Relaxed structures: Si0.75Ge0.25/Si0.4375Ge0.5625 on Si(001)

Each layer is strained to the substrate's lattice, and an alloy is one quasirandom cell.

A superlattice of the two layers (Ge38Si58), relaxed in r2SCAN:
96
Lattice="7.682 0 0 0 7.682 0 0 0 33.4413" pbc="T T T"
Si 3.837 0.012 0.696
Si 0.024 3.846 0.662
Si 3.817 3.832 0.658
Si 0.003 7.68 0.702
Si 5.752 0.015 2.046
Si 1.924 3.848 2.044
Ge 5.758 3.825 2.029
Si 1.929 7.676 2.059
Si 1.948 1.922 3.399
Si 5.732 1.902 3.421
Si 1.926 5.761 3.428
Ge 5.756 5.782 3.461
Ge 0.002 1.914 4.774
Si 3.837 1.937 4.796
Si 3.808 5.745 4.831
Si 0.032 5.769 4.809
Ge 3.838 0.008 6.212
Si 3.817 3.832 6.184
Ge 0.025 3.859 6.206
Ge 0.003 7.665 6.235
Si 1.926 0.025 7.616
Si 1.949 3.816 7.593
Ge 5.73 3.844 7.612
Si 5.756 7.68 7.634
Si 1.926 1.921 8.974
Si 5.758 1.902 9.002
Ge 1.928 5.761 8.979
Si 5.754 5.782 9.009
Si 0.012 1.919 10.342
Si 3.83 1.916 10.35
Si 3.856 5.767 10.378
Si 7.667 5.764 10.37
Si 0.005 0.009 11.723
Si 3.835 0.006 11.723
Si 0.026 3.833 11.704
Si 3.816 3.837 11.705
Si 5.757 0.025 13.069
Si 1.921 3.843 13.096
Ge 5.761 3.813 13.074
Si 1.925 7.68 13.089
Si 1.946 1.912 14.447
Si 5.735 1.892 14.467
Si 1.916 5.769 14.464
Ge 5.765 5.791 14.479
Ge 0.002 1.884 15.832
Si 3.838 1.913 15.833
Si 3.815 5.768 15.838
Si 0.026 5.793 15.854
Ge 3.836 3.844 17.23
Ge 0.005 3.861 17.231
Ge 3.856 7.677 17.248
Si 7.671 7.661 17.256
Si 5.788 7.659 18.641
Ge 1.914 3.859 18.697
Ge 5.768 3.862 18.685
Ge 1.893 7.665 18.67
Ge 1.916 1.912 20.13
Ge 5.769 1.876 20.085
Si 1.891 5.772 20.091
Si 5.793 5.801 20.057
Ge 3.85 5.773 21.438
Si 3.853 1.906 21.494
Si 7.672 1.888 21.515
Si 7.674 5.794 21.457
Ge 7.65 3.855 22.85
Ge 3.842 0.013 22.912
Ge 3.875 3.825 22.884
Si 7.679 7.666 22.879
Ge 1.908 3.86 24.3
Si 5.777 3.863 24.299
Si 1.887 7.658 24.271
Si 5.794 7.66 24.273
Si 5.772 5.77 25.645
Ge 1.88 1.878 25.702
Ge 5.801 1.913 25.671
Si 1.91 5.797 25.672
Ge 3.849 5.776 27.043
Ge 3.85 1.908 27.104
Si 7.67 1.888 27.132
Ge 7.672 5.798 27.075
Si 7.649 0.013 28.52
Ge 7.681 3.828 28.49
Ge 3.841 3.86 28.516
Ge 3.875 7.664 28.549
Ge 1.884 7.66 29.925
Si 5.796 7.66 29.947
Ge 1.908 3.868 29.959
Ge 5.773 3.864 29.962
Ge 1.916 1.911 31.379
Ge 5.767 1.89 31.375
Si 1.882 5.777 31.359
Si 5.801 5.79 31.35
Ge 3.841 5.777 32.715
Si 0.005 1.912 32.785
Si 3.837 1.908 32.771
Si 0.001 5.775 32.752
